Relaxed point defects in ZnSnN2 (Pmc21)

Each is one defect in a periodic cell, named by the atoms that it adds and removes. Nearby atoms may have rearranged, and its site needn't be the most stable one. Unless it was free, the lattice is the bulk crystal's, which may come from another functional.

Zn in place of one Sn atom (N80Sn39Zn41, charge -2), relaxed in r2SCAN:
160
Lattice="13.4991 0 0 6.7495 5.8223 -10.9459 6.7495 11.6447 5.4729" pbc="T T T"
N 8.442 4.853 -8.862
N 11.817 4.852 -8.868
N 15.19 4.851 -8.875
N 18.565 4.851 -8.867
N 10.129 7.785 -8.891
N 13.501 7.79 -8.899
N 16.874 7.79 -8.898
N 20.246 7.786 -8.889
Sn 8.439 6.833 -8.203
Sn 11.811 6.826 -8.202
Sn 15.188 6.82 -8.207
Sn 18.565 6.825 -8.201
Zn 10.08 9.732 -8.249
Zn 13.49 9.711 -8.218
Zn 16.877 9.712 -8.218
Zn 20.284 9.734 -8.246
N 6.753 3.849 -6.159
N 10.126 3.848 -6.16
N 13.502 3.854 -6.171
N 16.875 3.854 -6.171
N 10.132 9.661 -6.163
N 13.503 9.666 -6.161
N 16.871 9.666 -6.16
N 20.241 9.661 -6.16
N 13.5 15.49 -6.157
N 16.874 15.49 -6.157
N 20.248 15.495 -6.159
N 23.625 15.495 -6.159
N 8.44 6.788 -6.124
N 11.818 6.788 -6.128
N 15.188 6.791 -6.141
N 18.56 6.788 -6.128
N 11.817 12.606 -6.133
N 15.189 12.607 -6.125
N 18.56 12.607 -6.132
N 21.938 12.618 -6.148
Sn 5.061 4.82 -5.461
Sn 8.44 4.821 -5.462
Sn 11.817 4.82 -5.461
Sn 15.188 4.828 -5.459
Zn 6.749 7.757 -5.468
Zn 10.13 7.757 -5.468
Zn 13.509 7.752 -5.459
Zn 16.869 7.752 -5.459
Sn 11.81 10.635 -5.476
Sn 15.187 10.637 -5.467
Sn 18.563 10.635 -5.474
Sn 21.937 10.646 -5.505
Zn 13.499 13.574 -5.48
Zn 16.88 13.574 -5.479
Zn 20.258 13.57 -5.494
Zn 23.62 13.57 -5.493
Sn 15.187 16.468 -5.465
Sn 18.561 16.468 -5.469
Sn 21.937 16.464 -5.474
Sn 25.313 16.468 -5.469
N 3.371 1.977 -3.435
N 6.748 1.977 -3.422
N 10.126 1.977 -3.421
N 13.501 1.977 -3.435
N 5.063 4.854 -3.396
N 8.439 4.853 -3.389
N 11.813 4.854 -3.396
N 15.186 4.854 -3.407
N 6.75 7.79 -3.418
N 10.126 7.791 -3.418
N 13.508 7.778 -3.421
N 16.866 7.778 -3.421
N 8.439 10.675 -3.414
N 11.819 10.674 -3.396
N 15.187 10.673 -3.39
N 18.557 10.673 -3.394
N 13.503 13.614 -3.424
N 16.875 13.613 -3.424
N 20.249 13.613 -3.433
N 23.628 13.614 -3.433
Zn 6.745 3.895 -2.718
Zn 10.134 3.894 -2.717
Zn 13.52 3.898 -2.675
Zn 16.853 3.898 -2.676
Sn 8.439 6.825 -2.724
Sn 11.82 6.821 -2.716
Sn 18.555 6.821 -2.716
Zn 10.126 9.71 -2.744
Zn 13.503 9.687 -2.733
Zn 16.872 9.687 -2.733
Zn 20.253 9.709 -2.744
Sn 11.814 12.641 -2.734
Sn 15.189 12.641 -2.727
Sn 18.565 12.64 -2.734
Sn 21.939 12.639 -2.747
Zn 13.505 15.531 -2.736
Zn 16.881 15.531 -2.736
Zn 20.253 15.529 -2.743
Zn 23.628 15.53 -2.743
Sn 15.187 6.793 -2.64
N 1.687 0.959 -0.653
N 8.438 0.971 -0.655
N 3.345 3.857 -0.687
N 6.747 3.865 -0.676
N 10.126 3.866 -0.675
N 13.526 3.858 -0.686
N 8.435 6.796 -0.651
N 10.121 9.678 -0.688
N 13.49 9.678 -0.682
N 16.88 9.677 -0.682
N 20.25 9.677 -0.688
N 11.809 12.615 -0.66
N 15.187 12.608 -0.653
N 18.565 12.615 -0.66
N 21.936 12.613 -0.671
N 5.055 0.966 -0.65
N 11.819 0.967 -0.649
N 5.069 6.791 -0.647
N 11.8 6.791 -0.646
N 15.182 6.778 -0.612
Zn 3.355 2.005 -0.009
Zn 6.742 1.952 -0.006
Zn 10.133 1.954 -0.005
Zn 13.519 2.005 -0.007
Sn 4.994 4.799 -0.004
Sn 8.436 4.821 0.01
Sn 11.879 4.8 -0.003
Zn 15.186 4.812 0.026
Zn 13.533 7.722 -0.012
Zn 16.832 7.721 -0.013
Zn 6.74 7.751 -0.003
Zn 10.128 7.752 -0.002
Sn 8.436 10.649 0.008
Sn 11.81 10.644 0.012
Sn 15.186 10.629 0.008
Sn 18.561 10.644 0.012
Zn 10.121 13.588 -0.005
Zn 13.498 13.579 0.001
Zn 16.877 13.579 0.001
Zn 20.253 13.587 -0.004
N 15.182 4.833 2.08
N 5.068 4.853 2.083
N 8.434 4.856 2.088
N 11.8 4.854 2.084
N 6.752 7.799 2.051
N 10.118 7.8 2.052
N 13.493 7.802 2.052
N 16.876 7.802 2.051
N 8.432 10.685 2.081
N 11.807 10.687 2.086
N 15.183 10.681 2.084
N 18.558 10.686 2.086
Sn 5.055 6.818 2.727
Sn 8.436 6.824 2.744
Sn 11.815 6.82 2.728
Sn 15.185 6.77 2.682
Zn 6.744 9.711 2.736
Zn 10.118 9.712 2.737
Zn 13.495 9.7 2.734
Zn 16.868 9.7 2.734
Sn 15.187 12.651 2.743
Sn 8.436 12.661 2.752
Sn 11.802 12.661 2.751
Sn 18.57 12.66 2.752
